Relaxed point defects in MgMo2O7 (P21/c)

Each is one defect in a periodic cell, named by the atoms that it adds and removes. Nearby atoms may have rearranged, and its site needn't be the most stable one. Unless it was free, the lattice is the bulk crystal's, which may come from another functional.

One interstitial Mo atom (Mg8Mo17O56), loosely relaxed in r2SCAN:
81
Lattice="8.1385 -5.7078 0.0219 8.1385 5.7078 0.0219 1.7517 0 13.6362" pbc="T T T"
O 8.5 -3.725 0.613
O 6.145 -0.467 0.929
O 14.391 -0.517 1.034
Mg 7.387 -2.074 1.054
O 9.488 -1.291 1.091
O 8.727 1.735 1.113
O 5.901 -3.421 1.324
O 11.694 0.689 1.414
O 3.516 0.795 1.382
Mo 1.569 0.944 1.425
O 5.946 2.323 1.352
Mg 7.571 3.577 1.412
Mo 9.86 0.453 1.701
Mo 5.293 0.8 1.838
O 9.052 5.085 1.821
Mo 13.486 0.742 1.876
O 9.668 -3.692 2.904
O 7.586 -1.669 3.064
Mo 9.654 -1.659 3.13
O 11.774 -1.707 3.307
O 7.515 3.411 3.417
O 3.632 -1.938 3.512
O 9.845 0.387 3.533
O 5.548 0.598 3.549
O 13.749 0.604 3.578
Mo 7.779 -1.899 4.903
Mo 11.58 -1.992 5.076
Mo 7.817 3.566 5.108
Mo 11.516 3.573 5.193
O 9.684 -2.013 5.275
O 7.018 -3.386 5.448
O 4.107 2.154 5.395
O 9.639 3.476 5.464
Mg 5.556 0.758 5.614
Mg 13.848 0.778 5.601
O 12.295 2.098 5.639
O 15.35 -0.617 5.667
O 7.141 -0.506 5.708
O 6.935 2.3 5.934
O 4.187 -0.769 5.994
O 12.472 -0.729 5.971
O 13.871 0.844 7.747
O 11.077 -2.206 7.843
O 5.545 0.815 7.773
O 2.672 0.693 7.988
O 10.956 3.471 8.038
Mg 4.174 -0.697 8.129
Mg 12.482 -0.685 8.091
O 8.358 -3.415 8.161
O 5.699 -2.047 8.237
O 10.954 0.675 8.161
O 13.96 -2.08 8.277
O 8.377 2.015 8.398
Mo 6.521 -3.526 8.597
Mo 10.175 -3.513 8.574
Mo 6.493 2.072 8.619
Mo 10.199 2.089 8.804
O 8.376 -0.864 10.165
O 4.1 -0.623 10.233
O 12.561 -0.581 10.155
O 10.414 -3.467 10.279
O 6.21 1.805 10.271
O 14.494 1.905 10.283
O 10.549 2.143 10.495
O 8.405 4.253 10.452
Mo 8.188 -0.675 11.841
Mo 4.498 -0.778 11.908
Mo 12.744 -0.84 11.851
O 8.967 -5.075 12.084
Mo 16.419 -0.953 12.087
O 12.011 -2.355 12.218
O 6.316 -0.684 12.164
Mg 10.388 -3.622 12.265
O 8.956 0.815 12.253
O 14.533 -0.902 12.369
Mg 10.566 2.011 12.55
O 12.099 3.408 12.526
O 9.066 -2.034 12.586
O 11.891 0.453 12.703
O 3.65 0.493 12.845
O 9.351 3.62 12.966

One interstitial Mo atom (Mg8Mo17O56, charge +6), loosely relaxed in r2SCAN:
81
Lattice="8.1385 -5.7078 0.0219 8.1385 5.7078 0.0219 1.7517 0 13.6362" pbc="T T T"
O 8.66 -3.614 0.785
O 11.456 -0.973 0.776
O 8.729 1.916 0.891
Mo 9.834 0.579 1.006
O 6.214 -0.353 1.132
Mg 7.317 -2.151 1.195
O 5.355 2.507 1.299
Mg 7.546 3.573 1.266
O 5.393 -2.975 1.401
O 3.443 0.338 1.425
Mo 1.496 0.808 1.546
O 8.811 5.005 1.533
O 8.896 -0.709 1.556
O 14.018 -0.59 1.784
Mo 12.662 -1.609 1.895
Mo 5.121 0.713 1.906
O 11.077 1.183 2.253
Mo 12.593 2.191 2.75
O 9.673 -4.409 3.177
O 7.363 -2.255 3.23
O 7.451 3.081 3.205
O 12.013 -1.752 3.536
O 5.348 0.63 3.592
O 3.84 -2.139 3.726
O 13.54 1.217 3.774
Mo 7.855 -2.076 4.875
Mo 7.818 3.46 4.866
O 9.749 -1.949 5.089
O 9.675 3.37 5.225
O 15.352 -0.684 5.269
O 7.163 -0.62 5.474
O 4.13 2.116 5.503
Mo 11.519 -2.071 5.567
Mg 5.688 0.721 5.696
Mg 14.038 0.761 5.74
Mo 11.475 3.536 5.699
O 7.178 -3.384 5.8
O 12.361 2.106 5.916
O 6.979 2.3 5.851
O 4.253 -0.742 6.02
O 12.578 -0.744 5.959
O 11.055 -2.182 7.516
O 10.946 3.528 7.68
O 5.625 0.791 7.789
O 13.946 0.774 7.809
O 10.956 0.716 8.026
O 2.742 0.727 8.075
Mg 12.532 -0.636 8.164
O 5.684 -2.13 8.335
O 13.9 -2.11 8.32
Mg 4.288 -0.658 8.304
O 8.438 -3.506 8.389
O 8.415 2.023 8.364
Mo 10.241 -3.481 8.601
Mo 10.212 2.132 8.64
Mo 6.546 -3.584 8.703
Mo 6.517 2.077 8.657
O 8.797 4.385 10.135
O 10.648 -3.284 10.247
O 8.466 -1.035 10.187
O 12.382 -0.606 10.193
O 4.158 -0.579 10.293
O 6.279 1.809 10.304
O 10.687 2.245 10.281
O 14.425 1.781 10.356
Mo 16.518 -0.848 11.724
Mo 12.812 -0.827 11.822
Mo 8.254 -0.722 11.832
O 9.042 -4.993 11.988
O 14.632 -0.877 11.96
Mo 4.558 -0.721 11.962
O 6.397 -0.705 12.234
O 9.033 0.797 12.181
Mg 10.449 2.224 12.249
Mg 10.462 -3.584 12.323
O 12.123 -2.303 12.281
O 12.018 3.498 12.557
O 9.135 -2.001 12.734
O 3.73 0.594 12.829
O 11.88 0.554 12.76
O 9.116 3.69 12.857

One interstitial Mo atom (Mg8Mo17O56, charge +1, atomic moments summing to 0.9 μB), loosely relaxed in r2SCAN:
81
Lattice="8.1385 -5.7078 0.0219 8.1385 5.7078 0.0219 1.7517 0 13.6362" pbc="T T T"
O 8.77 -3.767 0.768
O 8.698 1.942 0.927
O 14.098 -0.709 1.076
Mg 7.469 -2.271 1.166
O 8.979 -0.908 1.204
O 6.099 -0.684 1.183
O 3.341 0.569 1.236
Mg 7.33 3.443 1.221
O 5.905 -3.603 1.264
O 8.848 4.824 1.311
Mo 1.508 0.629 1.603
O 11.515 0.696 1.624
Mo 9.61 0.613 1.713
O 5.587 2.106 1.83
Mo 13.352 0.646 1.894
Mo 5.026 0.28 2.082
O 7.554 -2.227 3.21
O 3.953 -1.135 3.194
O 9.497 -4.778 3.292
O 7.228 3.428 3.275
O 9.258 0.728 3.364
O 11.961 -2.058 3.515
O 13.744 0.506 3.582
Mo 5.485 2.757 3.799
O 5.565 0.835 3.891
Mo 3.378 -1.77 4.764
O 9.686 3.752 4.794
Mo 7.996 -2.16 4.878
O 9.819 -2.247 5.149
O 12.29 2.419 5.054
Mo 7.696 3.603 5.146
Mo 11.723 -1.984 5.434
O 7.344 -0.707 5.568
Mg 13.794 0.936 5.551
O 7.153 -3.461 5.712
O 4.746 2.318 5.686
O 15.201 -0.65 5.798
O 4.068 -0.637 5.942
O 12.325 -0.45 5.948
Mg 5.892 0.604 5.91
O 7.409 2.201 6.166
O 11.158 -2.216 7.575
O 13.796 0.926 7.68
O 5.736 -1.974 7.902
O 5.6 0.779 7.902
O 2.662 0.727 8.022
O 10.836 3.474 7.962
Mg 4.099 -0.742 8.066
O 10.887 0.677 8.12
O 8.43 -3.384 8.199
Mg 12.481 -0.589 8.159
O 13.931 -2.051 8.258
Mo 6.528 -3.418 8.421
Mo 10.237 -3.442 8.543
O 8.313 1.965 8.692
Mo 6.442 2.125 8.748
Mo 10.167 2.095 8.805
O 8.579 -1.04 10.148
O 4.272 -0.828 10.058
O 14.4 2.153 10.105
O 10.565 -3.316 10.225
O 12.404 -0.585 10.151
O 8.505 4.457 10.217
O 6.022 1.965 10.379
O 10.644 2.166 10.459
Mo 4.601 -0.808 11.755
Mo 8.297 -0.825 11.81
Mo 12.723 -0.763 11.842
Mo 16.417 -0.898 11.881
O 9.054 -5.083 12.14
O 6.442 -0.742 12.107
O 14.556 -0.777 12.166
Mg 10.518 -3.646 12.314
O 9.069 0.653 12.268
O 12.004 -2.227 12.384
O 3.74 0.546 12.43
Mg 10.57 2.063 12.469
O 12.072 3.477 12.489
O 9.087 -2.171 12.682
O 11.968 0.559 12.712
O 9.089 3.503 12.776

One interstitial Mo atom (Mg8Mo17O56, charge +3, atomic moments summing to 0.9 μB), loosely relaxed in r2SCAN:
81
Lattice="8.1385 -5.7078 0.0219 8.1385 5.7078 0.0219 1.7517 0 13.6362" pbc="T T T"
O 3.403 -0.388 0.695
O 8.855 -3.668 0.848
O 8.558 2.188 0.822
Mg 7.19 3.7 1.115
O 5.939 -3.578 1.224
O 13.807 -0.678 1.159
Mo 1.636 0.573 1.166
Mg 7.529 -2.176 1.285
O 6.037 -0.757 1.468
O 8.652 5.01 1.549
O 8.83 -0.504 1.71
O 4.989 1.787 1.657
O 11.363 1.048 1.786
Mo 13.238 0.794 1.927
Mo 9.48 1.078 1.857
Mo 4.639 0.049 2.009
O 2.529 0.878 2.638
O 6.814 3.232 3.147
O 7.672 -2.546 3.271
O 3.983 -1.496 3.275
O 9.055 1.729 3.421
O 11.548 -2.114 3.494
O 13.705 0.663 3.586
Mo 4.999 2.607 3.604
O 5.088 0.721 3.827
Mo 7.972 3.328 4.699
Mo 7.941 -2.25 4.949
Mo 3.515 -1.905 4.948
O 9.792 3.749 5.022
O 12.374 2.301 5.335
O 9.72 -2.243 5.37
O 15.376 -0.969 5.354
O 7.192 -0.743 5.38
Mo 11.649 -1.992 5.45
Mg 13.922 0.766 5.587
O 4.831 2.39 5.614
O 7.477 2.069 5.74
O 12.32 -0.463 5.811
Mg 5.824 0.615 5.837
O 7.151 -3.536 5.864
O 4.228 -0.714 6.016
O 11.245 -2.226 7.567
O 13.925 0.707 7.663
O 5.753 0.723 7.873
O 10.998 3.49 7.924
O 2.854 0.709 8.076
O 10.979 0.694 8.09
O 8.556 -3.487 8.238
O 5.801 -2.163 8.159
Mg 4.291 -0.78 8.209
Mg 12.518 -0.647 8.262
O 13.924 -2.149 8.403
Mo 6.652 -3.643 8.457
O 8.393 2.076 8.463
Mo 10.361 -3.476 8.564
Mo 10.247 2.127 8.725
Mo 6.547 2.052 8.795
O 14.613 1.758 10.126
O 8.45 4.678 10.124
O 10.697 -3.289 10.239
O 8.759 -1.017 10.192
O 12.313 -0.518 10.236
O 4.289 -0.656 10.276
O 6.267 1.76 10.439
O 10.606 2.224 10.41
Mo 8.354 -0.763 11.816
Mo 16.362 -0.667 11.781
Mo 12.674 -0.647 11.918
O 6.487 -0.898 12.03
Mo 4.64 -0.758 11.951
O 9.022 -4.869 12.088
O 14.52 -0.578 12.163
Mg 10.52 -3.489 12.283
O 8.924 0.805 12.266
Mg 10.447 2.153 12.392
O 12.069 -2.165 12.47
O 12.054 3.497 12.498
O 3.64 0.608 12.717
O 9.037 3.747 12.712
O 9.216 -1.978 12.815
O 11.833 0.623 12.802

One interstitial Mo atom (Mg8Mo17O56, charge +5, atomic moments summing to 0.9 μB), loosely relaxed in r2SCAN:
81
Lattice="8.1385 -5.7078 0.0219 8.1385 5.7078 0.0219 1.7517 0 13.6362" pbc="T T T"
O 8.671 -3.602 0.79
O 11.475 -0.882 0.826
O 8.782 1.911 0.81
Mo 9.876 0.516 0.991
O 6.218 -0.343 1.13
Mg 7.33 -2.134 1.214
Mg 7.619 3.524 1.246
O 5.344 2.499 1.285
O 5.408 -2.986 1.389
O 3.439 0.357 1.421
Mo 1.503 0.815 1.548
O 8.836 5.002 1.512
O 8.884 -0.698 1.624
O 14.094 -0.61 1.73
Mo 12.711 -1.583 1.901
Mo 5.125 0.725 1.908
O 11.066 1.278 2.251
Mo 12.598 2.191 2.741
O 9.662 -4.424 3.188
O 7.34 -2.283 3.249
O 7.457 3.079 3.199
O 12.005 -1.796 3.551
O 5.338 0.638 3.6
O 3.856 -2.123 3.753
O 13.494 1.164 3.775
Mo 7.831 -2.101 4.899
Mo 7.814 3.451 4.866
O 9.708 -1.976 5.13
O 9.659 3.38 5.244
O 15.328 -0.701 5.273
Mo 11.53 -2.088 5.469
O 7.135 -0.643 5.492
O 4.134 2.098 5.54
Mg 5.675 0.71 5.711
Mg 13.991 0.733 5.743
Mo 11.483 3.539 5.661
O 7.139 -3.413 5.811
O 6.979 2.279 5.839
O 12.339 2.1 5.934
O 12.538 -0.744 5.994
O 4.237 -0.738 6.063
O 11.043 -2.195 7.526
O 10.937 3.528 7.692
O 13.939 0.749 7.816
O 5.641 0.774 7.805
Mg 12.497 -0.673 8.122
O 2.741 0.729 8.077
O 10.952 0.725 8.058
O 5.669 -2.149 8.33
O 13.904 -2.126 8.317
Mg 4.27 -0.668 8.278
O 8.426 -3.5 8.369
O 8.409 2.03 8.375
Mo 10.24 -3.471 8.591
Mo 6.544 -3.601 8.692
Mo 6.518 2.068 8.673
Mo 10.213 2.149 8.658
O 8.774 4.418 10.131
O 10.64 -3.262 10.245
O 8.454 -1.041 10.188
O 12.399 -0.629 10.155
O 4.176 -0.561 10.271
O 6.275 1.809 10.323
O 10.677 2.278 10.303
O 14.443 1.77 10.352
Mo 16.52 -0.834 11.732
Mo 12.814 -0.811 11.793
Mo 8.255 -0.718 11.833
Mo 4.566 -0.693 11.943
O 9.053 -4.982 12.005
O 14.638 -0.856 11.981
O 6.402 -0.689 12.239
O 9.024 0.807 12.158
Mg 10.471 -3.562 12.315
O 12.123 -2.276 12.297
Mg 10.482 2.204 12.287
O 12.031 3.529 12.534
O 9.145 -1.987 12.743
O 11.888 0.563 12.695
O 3.734 0.62 12.81
O 9.129 3.692 12.84

One interstitial O atom (Mg8Mo16O57), loosely relaxed in r2SCAN:
81
Lattice="8.1385 -5.7078 0.0219 8.1385 5.7078 0.0219 1.7517 0 13.6362" pbc="T T T"
O 8.821 -3.629 0.89
O 8.905 2.064 0.977
O 6.068 -0.621 1.074
O 14.15 -0.619 1.081
O 5.897 -3.544 1.24
Mg 7.416 -2.157 1.235
O 5.97 2.162 1.249
Mg 7.423 3.602 1.233
O 8.953 4.956 1.305
O 9.022 -0.764 1.399
O 3.426 0.732 1.438
O 11.5 0.712 1.428
Mo 1.551 0.757 1.698
Mo 5.245 0.717 1.85
Mo 9.659 0.749 1.885
Mo 13.325 0.712 1.863
O 7.459 -2.184 3.249
O 7.448 3.562 3.245
O 9.436 -4.725 3.38
O 3.652 -1.862 3.396
O 11.793 -1.869 3.392
O 5.527 0.645 3.55
O 13.626 0.638 3.562
O 8.793 0.979 3.584
O 10.284 0.927 3.716
Mo 7.777 -2.11 4.948
Mo 7.781 3.563 4.941
Mo 11.485 -2.066 5.049
Mo 11.49 3.598 5.071
O 9.609 -2.064 5.293
O 9.612 3.519 5.309
O 4.043 2.123 5.472
O 12.297 2.145 5.539
O 7.036 -0.691 5.587
O 15.266 -0.683 5.604
Mg 5.548 0.732 5.583
Mg 13.763 0.72 5.592
O 7.024 -3.481 5.726
O 6.938 2.242 5.717
O 4.131 -0.755 5.913
O 12.348 -0.766 5.916
O 5.599 0.764 7.687
O 13.769 0.763 7.701
O 10.964 -2.233 7.892
O 10.957 3.466 7.934
Mg 4.203 -0.733 8.032
Mg 12.362 -0.731 8.027
O 5.722 -2.112 8.108
O 13.878 -2.112 8.1
O 2.723 0.683 8.07
O 10.871 0.675 8.083
O 8.336 -3.57 8.302
O 8.33 2.104 8.286
Mo 6.46 -3.617 8.533
Mo 6.456 2.089 8.524
Mo 10.162 -3.566 8.688
Mo 10.153 2.118 8.699
O 12.467 -0.722 10.049
O 4.303 -0.663 10.07
O 6.174 1.885 10.186
O 14.318 1.853 10.211
O 8.592 -0.942 10.291
O 8.61 4.67 10.26
O 10.461 -3.479 10.387
O 10.441 2.182 10.4
Mo 12.757 -0.747 11.75
Mo 4.607 -0.722 11.768
Mo 16.459 -0.789 11.935
Mo 8.311 -0.743 11.95
O 14.586 -0.752 12.152
O 6.432 -0.705 12.166
O 9.044 -4.98 12.322
Mg 10.546 -3.578 12.408
O 12.039 -2.174 12.404
O 9.052 0.753 12.403
Mg 10.575 2.118 12.421
O 12.053 3.533 12.414
O 3.792 0.616 12.545
O 11.948 0.618 12.465
O 9.152 -2.087 12.776
O 9.174 3.605 12.784

One interstitial O atom (Mg8Mo16O57, charge +2, atomic moments summing to 1.7 μB), loosely relaxed in r2SCAN:
81
Lattice="8.1385 -5.7078 0.0219 8.1385 5.7078 0.0219 1.7517 0 13.6362" pbc="T T T"
Mo 1.709 0.666 0.764
O 8.867 2.152 0.896
O 5.975 -0.633 1.036
O 14.222 -0.597 1.043
O 8.949 -3.615 1.1
O 8.959 4.977 1.18
O 6.004 -3.526 1.259
Mg 7.434 -2.075 1.309
O 8.934 -0.683 1.318
O 5.846 2.13 1.255
Mg 7.352 3.521 1.257
O 11.594 0.754 1.531
O 3.298 0.664 1.648
Mo 9.711 0.809 1.747
Mo 5.208 0.671 1.904
Mo 13.43 0.733 1.892
O 7.461 3.492 3.241
O 7.533 -2.16 3.317
O 3.73 -1.973 3.293
O 9.415 1.041 3.394
O 11.758 -1.712 3.484
O 5.616 0.588 3.56
O 13.793 0.624 3.57
O 1.176 0.26 3.678
O 9.557 -4.604 4.561
Mo 7.819 3.517 4.937
Mo 7.815 -2.068 5.023
Mo 11.532 3.515 4.966
Mo 11.527 -2.026 5.131
O 9.666 3.46 5.22
O 9.642 -1.998 5.393
O 4.083 2.116 5.401
O 12.294 2.049 5.465
O 15.339 -0.717 5.611
O 7.065 -0.649 5.641
Mg 5.571 0.735 5.598
Mg 13.841 0.697 5.615
O 6.99 2.212 5.742
O 7.045 -3.448 5.792
O 4.15 -0.822 5.818
O 12.467 -0.787 6.007
O 5.532 0.708 7.694
O 13.856 0.719 7.744
O 11.067 -2.274 7.792
Mg 4.063 -0.836 7.864
O 2.641 0.641 7.861
O 10.777 3.39 7.913
O 5.622 -2.141 8.054
Mg 12.446 -0.748 8.099
O 10.87 0.614 8.157
O 8.373 -3.421 8.262
Mo 6.486 -3.577 8.492
Mo 10.194 -3.587 8.541
O 13.837 -2.294 8.513
O 8.215 1.893 8.619
Mo 6.346 1.842 8.774
Mo 10.102 2.028 8.77
O 4.193 -0.717 9.923
O 12.542 -0.489 10.128
O 10.58 -3.585 10.236
O 14.404 1.963 10.187
O 8.903 -0.888 10.303
O 5.891 1.322 10.374
O 10.527 2.204 10.439
O 8.731 4.998 10.414
Mo 4.748 -0.609 11.517
Mo 12.851 -0.568 11.814
O 6.509 -0.867 11.917
Mo 8.424 -0.71 11.911
Mg 10.587 -3.308 12.133
Mo 16.577 -0.583 12.089
O 14.679 -0.503 12.202
O 12.124 3.788 12.31
O 12.143 -2.061 12.376
O 9.016 0.823 12.411
Mg 10.583 2.197 12.445
O 9.381 -4.892 12.59
O 12.001 0.746 12.596
O 3.94 0.788 12.591
O 9.247 -2.017 12.815
O 9.189 3.675 12.784

One interstitial O atom (Mg8Mo16O57, charge +4), loosely relaxed in r2SCAN:
81
Lattice="8.1385 -5.7078 0.0219 8.1385 5.7078 0.0219 1.7517 0 13.6362" pbc="T T T"
O 8.619 1.91 0.78
O 8.965 -3.7 0.993
O 14.028 -0.861 1.152
Mg 7.44 3.426 1.173
O 8.84 4.849 1.217
Mg 7.681 -2.186 1.339
O 12.633 -1.856 1.258
O 6.113 -0.794 1.309
O 6.184 -3.649 1.384
O 9.146 -0.819 1.488
O 11.663 0.994 1.461
O 5.555 1.912 1.461
Mo 9.722 0.8 1.635
O 3.337 0.495 1.791
Mo 1.447 0.571 1.817
Mo 13.384 0.742 1.93
O 4.717 2.906 2.087
Mo 5.061 0.08 2.338
O 7.467 3.453 3.205
O 4.153 -1.447 3.345
O 9.548 1.21 3.262
O 7.711 -2.28 3.398
O 9.104 -5.021 3.46
O 13.542 0.625 3.624
O 5.835 0.539 3.788
Mo 7.93 3.636 4.856
Mo 3.545 -1.854 4.994
O 9.838 3.838 5.049
Mo 8.051 -2.282 5.084
O 9.931 -2.482 5.45
O 12.327 2.327 5.419
O 15.218 -0.717 5.518
O 4.437 2.209 5.55
O 7.449 -0.796 5.727
O 12.159 -0.713 5.73
Mg 13.771 0.741 5.652
O 7.317 2.26 5.739
O 7.098 -3.537 5.839
Mg 6.041 0.686 5.771
O 4.318 -0.634 5.992
Mo 11.6 -2.256 6.224
O 13.29 -2.03 7.725
O 13.594 0.866 7.714
O 5.74 0.897 7.801
O 10.868 3.804 7.9
O 10.788 -1.916 7.99
O 10.594 1.035 8.043
O 2.779 1.113 8.04
O 5.75 -2.005 8.08
Mg 4.234 -0.555 8.135
Mg 12.082 -0.265 8.382
O 8.11 2.664 8.386
O 8.285 -3.718 8.487
Mo 6.256 2.461 8.465
Mo 6.37 -3.539 8.558
Mo 9.981 2.523 8.698
Mo 10.036 -3.392 8.925
O 8.845 -1.619 10.15
O 4.306 -0.599 10.124
O 5.863 2.456 10.095
O 14.111 2.007 10.208
O 12.287 -0.558 10.266
O 8.72 4.814 10.252
O 10.414 2.467 10.356
O 10.541 -3.633 10.531
Mo 8.457 -1.06 11.743
Mo 4.714 -0.828 11.791
Mo 16.493 -0.789 11.927
Mo 12.766 -0.728 11.924
O 6.599 -0.942 11.991
O 9.182 0.488 11.974
O 14.611 -0.643 12.143
Mg 10.527 2.055 12.336
O 12.075 3.456 12.4
O 9.162 -5.092 12.515
O 12.143 -2.216 12.517
Mg 10.726 -3.724 12.564
O 4.031 0.513 12.681
O 9.029 3.482 12.731
O 11.983 0.563 12.828
O 9.25 -2.18 12.867

One interstitial O atom (Mg8Mo16O57, charge +1, atomic moments summing to 0.8 μB), loosely relaxed in r2SCAN:
81
Lattice="8.1385 -5.7078 0.0219 8.1385 5.7078 0.0219 1.7517 0 13.6362" pbc="T T T"
O 8.862 -3.645 0.867
O 8.892 2.036 0.881
O 6.122 -0.615 1.095
O 14.316 -0.618 1.126
Mg 7.486 3.519 1.236
O 9.118 4.831 1.234
O 5.992 -3.538 1.271
Mg 7.455 -2.121 1.255
O 9.008 -0.803 1.294
O 3.521 0.723 1.276
O 6.015 2.174 1.307
Mo 1.653 0.672 1.36
O 11.629 0.663 1.474
Mo 9.75 0.703 1.717
Mo 5.297 0.715 1.867
Mo 13.45 0.7 1.891
O 7.674 3.589 3.25
O 8.812 -4.833 3.27
O 7.574 -2.223 3.273
O 1.993 0.806 3.387
O 9.477 0.928 3.372
O 11.767 -1.897 3.492
O 3.584 -1.799 3.471
O 5.466 0.622 3.578
O 13.719 0.64 3.593
Mo 7.812 -2.103 4.986
Mo 7.839 3.605 4.977
Mo 11.515 -2.096 5.157
Mo 11.514 3.628 5.155
O 9.63 -2.187 5.381
O 9.641 3.605 5.447
O 12.245 2.105 5.514
O 15.265 -0.652 5.604
O 7.137 -0.625 5.56
Mg 5.617 0.736 5.622
Mg 13.757 0.74 5.631
O 4.113 2.107 5.558
O 6.991 2.254 5.683
O 6.969 -3.418 5.769
O 4.259 -0.782 5.983
O 12.369 -0.756 5.973
O 5.678 0.769 7.741
O 13.793 0.791 7.746
O 11.017 -2.238 7.884
O 11.037 3.469 7.945
Mg 4.274 -0.721 8.089
Mg 12.409 -0.723 8.071
O 2.774 0.674 8.052
O 10.905 0.677 8.109
O 13.921 -2.11 8.16
O 8.385 -3.578 8.296
O 5.763 -2.098 8.302
O 8.384 2.13 8.328
Mo 6.517 -3.63 8.606
Mo 6.513 2.099 8.592
Mo 10.212 -3.577 8.669
Mo 10.214 2.133 8.718
O 12.495 -0.688 10.098
O 4.23 -0.531 10.191
O 8.562 -1.014 10.271
O 14.451 1.753 10.281
O 6.228 1.88 10.253
O 8.597 4.649 10.259
O 10.524 -3.504 10.368
O 10.526 2.2 10.416
Mo 12.79 -0.769 11.793
Mo 8.307 -0.769 11.925
Mo 16.483 -0.8 11.936
Mo 4.597 -0.694 11.857
O 14.613 -0.785 12.208
O 6.408 -0.692 12.178
O 9.086 -4.99 12.304
Mg 10.524 -3.548 12.349
O 9.058 0.729 12.329
O 12.069 -2.224 12.392
Mg 10.592 2.077 12.424
O 12.115 3.515 12.413
O 11.982 0.576 12.568
O 9.152 -2.095 12.769
O 3.733 0.58 12.839
O 9.223 3.605 12.77

One interstitial O atom (Mg8Mo16O57, charge +3, atomic moments summing to 0.9 μB), loosely relaxed in r2SCAN:
81
Lattice="8.1385 -5.7078 0.0219 8.1385 5.7078 0.0219 1.7517 0 13.6362" pbc="T T T"
O 8.832 2.007 0.904
O 6.188 -0.571 0.971
O 8.797 -3.742 1.136
O 14.269 -0.587 1.054
Mo 1.698 0.596 1.196
O 5.905 2.205 1.234
Mg 7.406 3.518 1.221
O 5.942 -3.492 1.253
Mg 7.459 -2.126 1.307
O 9.014 4.824 1.322
O 9.014 -0.82 1.372
O 3.529 0.515 1.462
O 11.592 0.736 1.481
Mo 5.36 0.699 1.843
Mo 9.722 0.707 1.775
Mo 13.419 0.727 1.85
O 9.776 -4.792 3.319
O 7.436 -2.143 3.33
O 7.498 3.515 3.264
O 11.649 -1.737 3.428
O 9.45 0.967 3.425
O 5.646 0.596 3.537
O 13.704 0.651 3.552
O 2.804 -1.026 3.784
O 2.319 0.194 4.22
Mo 7.749 -2.049 5.024
Mo 7.711 3.622 4.972
Mo 11.451 -2.03 5.08
O 12.161 2.288 5.209
O 9.577 -2.176 5.365
O 4.098 2.159 5.372
O 9.499 3.47 5.536
O 7.134 -0.558 5.635
O 15.248 -0.578 5.562
Mg 5.626 0.818 5.582
Mg 13.732 0.769 5.556
Mo 11.329 3.662 5.748
O 6.867 -3.348 5.823
O 6.88 2.348 5.811
O 12.309 -0.695 5.929
O 4.301 -0.73 5.97
O 5.629 0.884 7.736
O 13.639 0.892 7.658
O 11.132 3.41 7.659
O 11.059 -2.311 7.791
Mg 12.396 -0.736 8.033
O 2.739 0.572 7.969
O 10.789 0.627 8.132
O 8.382 -3.584 8.17
O 13.984 -1.996 8.159
Mg 4.373 -0.591 8.213
O 5.754 -2.027 8.277
O 8.422 2.148 8.391
Mo 6.5 -3.59 8.482
Mo 10.199 -3.633 8.548
Mo 6.499 2.188 8.585
Mo 10.207 2.118 8.691
O 12.455 -0.7 10.066
O 14.481 1.758 10.145
O 10.508 -3.548 10.244
O 4.233 -0.547 10.221
O 6.17 1.972 10.23
O 8.663 4.612 10.245
O 8.525 -1.121 10.328
O 10.621 2.257 10.34
Mo 12.787 -0.799 11.757
Mo 16.502 -0.809 11.912
Mo 4.628 -0.723 11.878
Mo 8.34 -0.81 11.974
O 14.624 -0.794 12.122
Mg 10.506 -3.53 12.202
O 6.405 -0.707 12.201
O 9.096 0.717 12.238
O 9.131 -5.002 12.272
O 12.069 -2.263 12.361
O 12.13 3.505 12.44
O 11.99 0.552 12.528
Mg 10.602 2.052 12.457
O 9.222 -2.118 12.812
O 9.243 3.6 12.758
O 3.756 0.599 12.876

O in place of one Mo atom (Mg8Mo15O57, atomic moments summing to 1.7 μB), loosely relaxed in r2SCAN:
80
Lattice="8.1385 -5.7078 0.0219 8.1385 5.7078 0.0219 1.7517 0 13.6362" pbc="T T T"
O 6.129 -0.603 0.884
O 8.821 2.164 0.949
O 8.99 -3.709 1.144
O 14.143 -0.585 1.164
O 5.743 2.214 1.224
Mg 7.202 3.462 1.233
O 6.058 -3.518 1.328
Mg 7.416 -1.986 1.318
O 0.567 -0.251 1.316
O 3.523 0.47 1.281
O 9.009 -0.678 1.438
O 11.575 0.865 1.557
Mo 5.164 0.645 1.762
Mo 9.704 0.864 1.811
Mo 13.401 0.785 1.957
O 9.78 -3.897 2.077
O 1.319 -0.117 2.27
O 7.583 3.573 3.199
O 7.592 -2.239 3.298
O 3.696 -2.132 3.483
O 11.724 -1.702 3.53
O 5.391 0.503 3.506
O 9.424 1.12 3.466
O 13.708 0.684 3.652
Mo 7.828 3.532 4.916
Mo 7.807 -2.11 5.011
Mo 11.5 -2.03 5.175
Mo 11.521 3.487 5.165
O 9.616 -2.071 5.426
O 9.632 3.479 5.366
Mg 5.52 0.7 5.475
O 4.05 2.122 5.456
O 7.049 -0.674 5.574
O 15.315 -0.714 5.588
O 6.945 2.204 5.618
Mg 13.821 0.691 5.683
O 12.277 2.03 5.705
O 7.046 -3.486 5.776
O 4.17 -0.82 5.921
O 12.423 -0.77 6.035
O 5.634 0.75 7.625
O 13.872 0.724 7.787
O 11.036 -2.232 7.86
O 10.983 3.461 7.933
Mg 4.261 -0.752 8.033
O 5.775 -2.141 8.082
Mg 12.438 -0.733 8.125
O 2.781 0.68 8.079
O 13.914 -2.15 8.181
O 10.939 0.673 8.177
O 8.405 -3.553 8.323
O 8.373 2.076 8.276
Mo 6.495 2.026 8.524
Mo 6.531 -3.611 8.58
Mo 10.231 -3.556 8.677
Mo 10.187 2.124 8.729
O 4.427 -0.761 10.046
O 12.488 -0.653 10.151
O 6.221 1.739 10.17
O 14.374 1.916 10.263
O 8.673 4.843 10.316
O 10.55 -3.425 10.364
O 10.446 2.254 10.431
O 8.65 -1.061 10.459
Mo 4.68 -0.706 11.759
Mo 12.803 -0.664 11.849
Mo 16.51 -0.654 11.991
Mo 8.39 -0.776 12.112
O 6.494 -0.756 12.17
O 14.635 -0.601 12.201
Mg 10.677 -3.529 12.341
O 9.134 -4.878 12.431
O 3.869 0.707 12.356
O 9.116 0.768 12.398
O 12.146 -2.121 12.504
Mg 10.582 2.194 12.458
O 12.035 3.614 12.462
O 11.978 0.677 12.608
O 9.169 3.7 12.824
O 9.345 -2.101 12.908
